Relaxed surfaces of AsCuTeSe (P21/c)

Miller indices refer to the conventional cell with roughly a = 7.7 Å, b = 7.8 Å, c = 6.7 Å, beta = 91.0°. A slab's termination, or an adsorbate's site, needn't be the most stable one. Unless it was free, the lattice is the bulk crystal's, which may come from another functional.

A (100) slab (8 As, 8 Cu, 8 Se and 8 Te atoms), relaxed in r2SCAN:
32
Lattice="6.821 0 0 0 7.8215 0 0 0 26.8963" pbc="T T F"
Te 6.14 4.917 7.147
Te 2.729 6.815 7.147
Se 5.99 0.984 7.318
Se 2.58 2.926 7.318
Cu 1.427 0.984 8.103
Cu 4.837 2.927 8.103
As 1.629 4.772 8.485
As 5.04 6.96 8.485
As 1.456 0.869 10.47
As 4.867 3.042 10.47
Cu 1.652 4.894 10.855
Cu 5.062 6.839 10.855
Se 3.909 4.894 11.63
Se 0.499 6.838 11.63
Te 3.765 1 11.82
Te 0.355 2.91 11.82
Te 5.977 4.911 15.077
Te 2.567 6.821 15.077
Se 5.834 0.983 15.267
Se 2.423 2.927 15.267
Cu 1.27 0.983 16.042
Cu 4.68 2.928 16.042
As 1.466 4.779 16.426
As 4.876 6.953 16.426
As 1.293 0.861 18.411
As 4.703 3.049 18.411
Cu 1.495 4.895 18.793
Cu 4.905 6.838 18.793
Se 3.752 4.895 19.578
Se 0.342 6.837 19.578
Te 3.603 1.006 19.749
Te 0.192 2.904 19.749
